Relaxed structures: RuNiSi

Films of RuNiSi were cut with (001) or (100) faces. Each has the bulk's composition, and bare surfaces. Indices refer to the conventional cell of the ordered crystal (Pnma). The in-plane lattice was held at the bulk's, and all atoms relaxed.

RuNiSi (Pnma), relaxed in r2SCAN+rVV10:
{"group": "Pnma", "cell": {"a": 5.489, "b": 3.701, "c": 6.945}, "sites": [["Ni", "4c", 0.1524, 0.25, 0.9381], ["Ru", "4c", 0.0275, 0.25, 0.3113], ["Si", "4c", 0.2473, 0.25, 0.619]]}

The (001) surface of RuNiSi (Pnma), 10.4 Å film, relaxed in r2SCAN:
18
Lattice="5.5038 0 0 0 3.7076 0 0 0 22.5737" pbc="T T F"
Ni 3.603 0.927 6.587
Si 1.32 0.927 6.884
Ru 5.372 2.781 7.424
Ru 2.576 2.781 8.164
Si 4.106 0.927 8.732
Ni 0.853 0.927 9.129
Ni 4.671 2.781 9.968
Si 1.41 2.781 10.364
Ru 2.909 0.927 10.868
Ru 0.157 0.927 11.705
Si 4.162 2.781 12.21
Ni 1.919 2.781 12.605
Ni 3.605 0.927 13.445
Si 1.354 0.927 13.842
Ru 5.328 2.781 14.41
Ru 2.62 2.781 15.15
Si 4.072 0.927 15.69
Ni 0.851 0.927 15.987

The (001) surface of RuNiSi (Pnma), 10.4 Å film, relaxed in PBEsol:
18
Lattice="5.4604 0 0 0 3.7115 0 0 0 22.5737" pbc="T T F"
Ni 3.605 0.928 6.589
Si 1.312 0.928 6.881
Ru 5.319 2.784 7.437
Ru 2.554 2.784 8.145
Si 4.062 0.928 8.743
Ni 0.857 0.928 9.125
Ni 4.613 2.784 9.974
Si 1.404 2.784 10.35
Ru 2.882 0.928 10.888
Ru 0.151 0.928 11.686
Si 4.134 2.784 12.223
Ni 1.883 2.784 12.6
Ni 3.587 0.928 13.449
Si 1.332 0.928 13.831
Ru 5.284 2.784 14.428
Ru 2.589 2.784 15.137
Si 4.042 0.928 15.692
Ni 0.875 0.928 15.984

The (001) surface of RuNiSi (Pnma), 10.4 Å film, relaxed in r2SCAN+rVV10:
18
Lattice="5.4892 0 0 0 3.7007 0 0 0 22.5737" pbc="T T F"
Ni 3.6 0.925 6.591
Si 1.318 0.925 6.884
Ru 5.355 2.776 7.433
Ru 2.569 2.776 8.169
Si 4.093 0.925 8.738
Ni 0.853 0.925 9.131
Ni 4.655 2.776 9.972
Si 1.406 2.776 10.364
Ru 2.901 0.925 10.872
Ru 0.156 0.925 11.702
Si 4.15 2.776 12.21
Ni 1.911 2.776 12.602
Ni 3.597 0.925 13.443
Si 1.349 0.925 13.836
Ru 5.314 2.776 14.405
Ru 2.611 2.776 15.141
Si 4.062 0.925 15.689
Ni 0.855 0.925 15.983

The (100) surface of RuNiSi (Pnma), 8.2 Å film, relaxed in r2SCAN:
18
Lattice="3.7076 0 0 0 6.9601 0 0 0 20.8948" pbc="T T F"
Ru 0.927 2.165 6.725
Ni 0.927 6.538 7.216
Si 2.781 0.866 7.52
Si 0.927 4.33 7.624
Ni 2.781 3.068 8.316
Ru 2.781 5.651 8.817
Ru 0.927 1.28 9.246
Ni 0.927 3.877 9.879
Si 0.927 6.087 10.38
Si 2.781 2.607 10.515
Ni 2.781 0.397 11.016
Ru 2.781 4.76 11.649
Ru 0.927 2.171 12.077
Ni 0.927 6.548 12.579
Si 2.781 0.85 13.271
Si 0.927 4.346 13.374
Ni 2.781 3.058 13.679
Ru 2.781 5.645 14.17

The (100) surface of RuNiSi (Pnma), 8.2 Å film, relaxed in PBEsol:
18
Lattice="3.7115 0 0 0 6.9609 0 0 0 20.8948" pbc="T T F"
Ru 0.928 2.149 6.754
Ni 0.928 6.538 7.268
Si 2.784 0.857 7.547
Si 0.928 4.323 7.638
Ni 2.784 3.069 8.324
Ru 2.784 5.635 8.831
Ru 0.928 1.306 9.262
Ni 0.928 3.886 9.897
Si 0.928 6.103 10.37
Si 2.784 2.622 10.525
Ni 2.784 0.406 10.998
Ru 2.784 4.787 11.633
Ru 0.928 2.154 12.063
Ni 0.928 6.549 12.571
Si 2.784 0.843 13.257
Si 0.928 4.338 13.347
Ni 2.784 3.058 13.627
Ru 2.784 5.63 14.141

The (100) surface of RuNiSi (Pnma), 8.2 Å film, relaxed in r2SCAN+rVV10:
18
Lattice="3.7007 0 0 0 6.9447 0 0 0 20.8948" pbc="T T F"
Ru 0.925 2.16 6.726
Ni 0.925 6.523 7.219
Si 2.776 0.864 7.524
Si 0.925 4.321 7.625
Ni 2.776 3.063 8.319
Ru 2.776 5.64 8.825
Ru 0.925 1.277 9.249
Ni 0.925 3.868 9.879
Si 0.925 6.073 10.383
Si 2.776 2.601 10.512
Ni 2.776 0.395 11.016
Ru 2.776 4.749 11.646
Ru 0.925 2.168 12.07
Ni 0.925 6.535 12.576
Si 2.776 0.848 13.269
Si 0.925 4.337 13.37
Ni 2.776 3.05 13.676
Ru 2.776 5.632 14.169
